Relaxed surfaces of CrRuP (Pnma)

Miller indices refer to the conventional cell with roughly a = 6.1 Å, b = 3.8 Å, c = 7.0 Å. A slab's termination, or an adsorbate's site, needn't be the most stable one. Unless it was free, the lattice is the bulk crystal's, which may come from another functional.

A (101) slab (12 Cr, 12 P and 12 Ru atoms), relaxed in r2SCAN:
36
Lattice="3.7712 0 0 0 9.2457 0 0 0 26.8535" pbc="T T F"
P 0.943 6.934 7.192
Cr 2.828 8.712 7.306
Cr 0.943 4.479 7.658
Ru 2.828 2.186 7.885
P 0.943 1.019 8.254
Ru 2.828 6.27 8.468
Ru 0.943 8.156 9.222
P 2.828 4.092 9.272
Ru 0.943 2.855 9.807
Cr 2.828 0.804 10.224
P 2.828 7.507 10.441
Cr 0.943 5.623 10.458
P 0.943 1.752 11.821
Cr 2.828 3.618 11.796
Cr 0.943 8.474 12.06
Ru 2.828 6.401 12.443
P 0.943 5.115 12.944
Ru 2.828 1.111 13.039
Ru 0.943 3 13.815
P 2.828 8.241 13.91
Ru 0.943 6.956 14.41
Cr 2.828 4.883 14.793
P 2.828 2.359 15.033
Cr 0.943 0.492 15.057
P 0.943 5.849 16.412
Cr 2.828 7.734 16.395
Cr 0.943 3.307 16.63
Ru 2.828 1.256 17.046
P 0.943 0.019 17.581
Ru 2.828 5.201 17.631
Ru 0.943 7.087 18.385
P 2.828 3.092 18.599
Ru 0.943 1.925 18.969
Cr 2.828 8.878 19.196
Cr 0.943 4.645 19.548
P 2.828 6.422 19.661

A (112) slab (20 Cr, 20 P and 20 Ru atoms), relaxed in r2SCAN:
60
Lattice="7.2269 0 0 -3.2912 9.4272 0 0 0 25.0934" pbc="T T F"
P -0.487 4.841 7.336
Ru 0.919 6.72 7.312
P 2.31 2.428 7.384
Cr 4.288 4.15 7.674
Ru 1.562 0.311 7.841
Cr 2.903 8.708 7.793
Ru 4.217 1.348 7.974
Cr -0.401 2.291 8.014
Cr -1.775 6.809 8.187
P 2.956 6.205 8.25
P 0.256 8.598 8.291
Ru 1.571 4.301 8.412
Ru -0.948 4.499 9.613
P 0.272 0.252 9.675
P 4.899 2.622 9.683
Cr 2.336 1.906 9.885
Cr 0.959 6.542 9.999
Ru 3.622 7.462 10.129
Ru -1.033 8.552 10.24
Cr 4.931 0.052 10.349
Cr 3.569 4.653 10.475
P 1.054 3.975 10.668
Ru -0.347 2.099 10.848
P -1.618 6.351 10.759
Ru 4.307 2.295 11.899
P 2.914 0.422 12.017
P 2.239 7.473 12
Cr -2.949 9.162 12.257
Cr -1.009 4.331 12.408
Ru 1.684 5.257 12.472
Ru 4.219 6.366 12.622
Cr -0.314 7.292 12.685
Cr 1.626 2.461 12.837
P 6.281 1.773 13.077
P 3.665 4.15 13.093
Ru 1.597 9.328 13.195
Ru 2.315 0.097 14.246
P 0.295 5.271 14.334
P -2.377 7.648 14.426
Cr 2.334 6.97 14.619
Cr 4.264 2.144 14.745
Ru -0.29 3.07 14.854
Ru 2.282 4.161 14.964
Cr 4.945 5.081 15.095
Cr 6.859 0.289 15.209
P 1.696 1.944 15.419
P 1.005 9 15.411
Ru -0.376 7.124 15.48
Ru 4.333 7.323 16.682
P 5.647 3.024 16.803
P 2.948 5.418 16.843
Cr 0.452 4.813 16.906
Ru 4.977 0.847 17.119
Cr -0.922 9.333 17.079
Ru 0.406 1.884 17.252
Cr 3.001 2.915 17.301
Cr 1.615 7.473 17.42
P 3.593 9.194 17.71
Ru 4.985 4.902 17.781
P -0.836 6.782 17.758

A (210) slab (20 Cr, 20 P and 20 Ru atoms), relaxed in r2SCAN:
60
Lattice="6.8903 0 0 0 9.7414 0 0 0 25.3747" pbc="T T F"
P 0.854 0.394 7.304
P 2.591 5.265 7.304
Cr 2.293 2.692 7.562
Cr 1.153 7.563 7.562
Ru 0.463 4.725 7.836
Ru 2.982 9.595 7.836
Ru 6.475 2.143 8.063
Ru 3.861 7.013 8.063
Cr 4.61 4.244 8.424
Cr 5.726 9.115 8.424
P 4.307 1.622 8.557
P 6.028 6.493 8.557
P 0.828 3.284 9.583
P 2.617 8.155 9.583
Cr 1.192 0.631 9.817
Cr 2.253 5.502 9.817
Ru 2.975 2.778 10.195
Ru 0.47 7.649 10.195
Ru 3.893 0.155 10.41
Ru 6.443 5.025 10.41
Cr 5.685 2.292 10.729
Cr 4.65 7.163 10.729
P 4.284 4.538 11.016
P 6.051 9.408 11.016
P 2.602 1.302 11.976
P 0.843 6.173 11.976
Cr 1.184 3.55 12.22
Cr 2.261 8.421 12.22
Ru 0.446 0.824 12.573
Ru 2.999 5.695 12.573
Ru 3.891 3.065 12.802
Ru 6.444 7.935 12.802
Cr 4.629 0.339 13.155
Cr 5.707 5.209 13.155
P 6.048 2.587 13.398
P 4.288 7.457 13.398
P 2.606 4.222 14.358
P 0.839 9.093 14.358
Cr 2.24 1.597 14.646
Cr 1.205 6.468 14.646
Ru 0.448 3.734 14.965
Ru 2.998 8.605 14.965
Ru 6.42 1.111 15.18
Ru 3.915 5.982 15.18
Cr 4.637 3.258 15.557
Cr 5.698 8.128 15.557
P 4.273 0.605 15.791
P 6.062 5.476 15.791
P 0.862 2.267 16.818
P 2.583 7.138 16.818
Cr 2.281 4.515 16.95
Cr 1.165 9.386 16.95
Ru 3.03 1.746 17.311
Ru 0.416 6.617 17.312
Ru 6.427 4.035 17.539
Ru 3.909 8.906 17.539
Cr 5.738 1.197 17.813
Cr 4.598 6.068 17.813
P 4.299 3.494 18.071
P 6.036 8.365 18.071

A (001) slab (8 Cr, 8 P and 8 Ru atoms), relaxed in r2SCAN:
24
Lattice="3.7712 0 0 0 6.165 0 0 0 27.1451" pbc="T T F"
Cr 0.943 3.193 7.345
P 2.828 1.383 7.591
Ru 2.828 5.223 8.05
Ru 0.943 0.927 8.853
P 0.943 4.802 9.247
Cr 2.828 2.889 9.603
Cr 2.828 6.01 10.676
P 0.943 1.694 10.998
Ru 0.943 4.021 11.399
Ru 2.828 2.179 12.297
P 2.828 4.489 12.696
Cr 0.943 0.179 13.042
Cr 0.943 3.261 14.103
P 2.828 1.407 14.449
Ru 2.828 5.261 14.848
Ru 0.943 0.938 15.746
P 0.943 4.776 16.147
Cr 2.828 2.928 16.469
Cr 2.828 5.972 17.541
P 0.943 1.719 17.898
Ru 0.943 4.01 18.292
Ru 2.828 2.141 19.095
P 2.828 4.466 19.554
Cr 0.943 0.11 19.8

A (100) slab (8 Cr, 8 P and 8 Ru atoms), relaxed in r2SCAN:
24
Lattice="3.7712 0 0 0 6.8903 0 0 0 26.4229" pbc="T T F"
Cr 0.943 4.607 7.419
Ru 0.943 0.386 8.028
P 2.828 6.047 8.274
P 0.943 2.553 8.766
Ru 2.828 3.899 9.218
Cr 2.828 1.206 9.974
Cr 0.943 5.726 10.255
Ru 0.943 3.012 11.053
P 2.828 4.3 11.518
P 0.943 0.846 11.813
Ru 2.828 6.446 12.291
Cr 2.828 2.254 13.038
Cr 0.943 4.636 13.385
Ru 0.943 0.444 14.132
P 2.828 6.044 14.61
P 0.943 2.591 14.905
Ru 2.828 3.879 15.37
Cr 2.828 1.165 16.168
Cr 0.943 5.685 16.449
Ru 0.943 2.991 17.205
P 2.828 4.337 17.657
P 0.943 0.843 18.149
Ru 2.828 6.504 18.396
Cr 2.828 2.283 19.004

A (201) slab (16 Cr, 16 P and 16 Ru atoms), relaxed in r2SCAN:
48
Lattice="3.7712 0 0 0 15.0967 0 0 0 24.8937" pbc="T T F"
Ru 2.828 3.098 7.24
P 0.943 1.843 7.301
Ru 0.943 14.668 7.558
Cr 0.943 5.346 7.679
P 0.943 7.834 8.01
Cr 0.943 11.926 8.018
P 2.828 13.622 8.243
Cr 2.828 9.494 8.631
Cr 2.828 1.063 9.016
Ru 2.828 6.785 9.007
P 2.828 4.465 9.102
Ru 0.943 3.141 9.263
Ru 2.828 12.016 9.954
P 0.943 10.599 10.111
Cr 0.943 14.102 10.208
Ru 0.943 8.314 10.325
Cr 0.943 5.553 10.739
P 0.943 1.467 10.833
P 2.828 7.33 11.272
Cr 2.828 3.253 11.379
Ru 2.828 0.481 11.781
Cr 2.828 9.835 11.784
P 2.828 13.305 11.928
Ru 0.943 11.933 12.033
Ru 2.828 5.681 12.86
P 0.943 4.309 12.966
Ru 0.943 2.036 13.112
Cr 0.943 7.779 13.11
Cr 0.943 14.361 13.514
P 0.943 10.284 13.622
P 2.828 1.05 14.06
Cr 2.828 12.061 14.155
Ru 2.828 9.3 14.569
Cr 2.828 3.512 14.686
P 2.828 7.015 14.783
Ru 0.943 5.598 14.94
Ru 2.828 14.473 15.631
P 0.943 13.15 15.791
Cr 0.943 1.455 15.878
Ru 0.943 10.83 15.887
Cr 0.943 8.12 16.262
P 0.943 3.992 16.65
Cr 2.828 5.688 16.876
P 2.828 9.78 16.884
Cr 2.828 12.269 17.214
Ru 2.828 2.946 17.336
P 2.828 0.675 17.592
Ru 0.943 14.516 17.654

A (111) slab (16 Cr, 16 P and 16 Ru atoms), relaxed in r2SCAN:
48
Lattice="7.2269 0 0 1.9679 7.6043 0 0 0 25.788" pbc="T T F"
Cr 2.121 6.992 7.444
P 6.014 1.483 7.492
P 7.483 5.248 7.568
Ru 6.728 7.32 8.11
Cr 4.873 5.217 8.357
Ru 2.223 4.424 8.471
Ru 6.849 3.271 8.599
Cr 4.16 2.373 8.92
Ru 2.346 0.301 9.068
P 1.657 2.413 9.461
P 2.926 6.161 9.698
Cr 6.823 0.675 9.815
Cr 7.572 5.548 10.118
P 4.293 0.123 10.291
P 5.543 3.85 10.413
Ru 4.897 5.983 10.983
Cr 2.972 3.902 11.123
Ru 7.527 2.972 11.282
Ru 4.965 1.9 11.553
Cr 2.265 0.985 11.752
Ru 2.332 6.51 11.919
P 6.953 1.035 12.459
P 8.177 4.754 12.583
Cr 6.879 6.946 12.761
Cr 5.607 4.18 13.027
P 4.309 6.371 13.205
P 3.565 2.487 13.329
Ru 2.927 4.615 13.87
Cr 1.026 2.537 14.037
Ru 5.553 1.621 14.235
Ru 2.992 0.549 14.506
Cr 2.287 7.224 14.666
Ru 7.589 5.142 14.805
P 6.943 7.275 15.375
P 6.225 3.399 15.497
Cr 4.914 5.578 15.67
Cr 3.695 2.846 15.973
P 2.333 4.964 16.09
P 1.634 1.108 16.328
Ru 0.945 3.22 16.72
Cr 6.358 1.149 16.868
Ru 3.669 0.25 17.189
Ru 3.035 6.702 17.317
Cr 7.613 5.909 17.431
Ru 5.758 3.805 17.679
P 5.002 5.877 18.221
P 4.505 2.038 18.296
Cr 3.138 4.133 18.345

A (102) slab (16 Cr, 16 P and 16 Ru atoms, net moment 1.1 μB), relaxed in r2SCAN with the first 18 atoms held:
48
Lattice="3.7712 0 0 0 14.1246 0 0 0 27.2001" pbc="T T F"
Cr 0.943 13.684 11.257
Ru 2.828 1.676 11.579
Ru 0.943 3.706 11.697
Cr 2.828 5.822 12.019
Ru 2.828 11.862 12.308
Cr 2.828 9.027 12.601
P 2.828 3.504 13.059
P 2.828 14.08 13.089
P 0.943 7.26 13.225
P 0.943 10.808 13.194
Cr 0.943 1.736 13.682
Ru 0.943 13.026 13.975
Cr 0.943 4.942 14.265
Ru 2.828 7.058 14.586
Ru 0.943 9.087 14.705
Cr 2.828 11.203 15.026
Ru 2.828 3.119 15.316
Cr 2.828 0.285 15.609
P 0.943 10.626 7.338
Cr 0.943 8.386 8.392
Ru 2.828 10.383 8.563
Ru 0.943 12.441 8.778
Cr 2.828 0.412 9.137
Ru 2.828 6.37 9.365
Cr 2.828 3.633 9.702
P 2.828 8.618 10.043
P 2.828 12.188 10.026
P 0.943 1.849 10.134
P 0.943 5.388 10.1
Cr 0.943 10.456 10.702
Ru 0.943 7.628 10.963
P 2.828 5.323 16.071
P 2.828 8.882 16.079
P 0.943 2.137 16.246
P 0.943 12.669 16.245
Cr 0.943 7.15 16.69
Ru 0.943 4.364 16.984
Cr 0.943 10.335 17.281
Ru 2.828 12.441 17.624
Ru 0.943 0.368 17.71
Cr 2.828 2.446 17.989
Ru 2.828 8.468 18.314
Cr 2.828 5.682 18.517
P 2.828 0.165 19.102
P 0.943 7.44 19.166
P 2.828 10.711 19.17
Cr 0.943 12.539 19.606
Ru 0.943 9.733 19.867

A (012) slab (20 Cr, 20 P and 20 Ru atoms), relaxed in r2SCAN:
60
Lattice="6.165 0 0 0 10.2158 0 0 0 26.483" pbc="T T F"
Ru 0.926 0.04 7.324
Cr 6.041 2.607 7.546
P 1.365 7.916 7.534
P 4.879 0.283 7.573
Cr 0.171 5.609 7.895
Ru 5.255 8.286 7.947
Ru 2.146 3.821 8.529
Cr 3.247 6.44 8.517
P 4.423 4.127 8.655
P 1.741 1.541 8.778
Cr 2.879 9.354 9.034
Ru 4.02 1.779 9.057
Ru 0.908 7.478 9.804
Cr 6.033 10.078 9.804
P 1.39 5.227 10.089
P 4.758 7.762 10.074
Cr 0.15 2.882 10.303
Ru 5.211 5.51 10.37
Ru 2.163 1.001 11.008
Cr 3.252 3.607 11.078
P 4.475 1.272 11.279
P 1.685 8.957 11.365
Cr 2.899 6.607 11.591
Ru 4.008 9.225 11.65
Ru 0.906 4.707 12.286
Cr 5.989 7.321 12.389
P 1.395 2.445 12.606
P 4.752 4.98 12.593
Cr 0.164 0.108 12.86
Ru 5.244 2.711 12.9
Cr 3.246 0.824 13.623
Ru 2.162 8.437 13.583
P 1.669 6.168 13.89
P 4.478 8.702 13.878
Cr 2.906 3.826 14.095
Ru 3.988 6.44 14.197
Ru 0.925 1.922 14.833
Cr 5.982 4.54 14.892
P 4.767 2.191 15.118
P 1.392 9.875 15.204
Cr 0.169 7.54 15.405
Ru 5.246 10.146 15.475
Ru 2.128 5.638 16.113
Cr 3.232 8.266 16.18
P 1.676 3.386 16.409
P 4.473 5.92 16.393
Cr 2.951 1.069 16.679
Ru 3.991 3.669 16.679
Cr 5.962 1.794 17.449
Ru 0.937 9.369 17.426
P 4.824 9.606 17.705
P 1.34 7.02 17.828
Cr 0.165 4.708 17.966
Ru 5.229 7.326 17.954
Ru 2.172 2.861 18.536
Cr 3.254 5.539 18.588
P 1.796 0.648 18.91
P 4.448 3.231 18.949
Cr 2.958 8.54 18.937
Ru 4.008 0.891 19.159
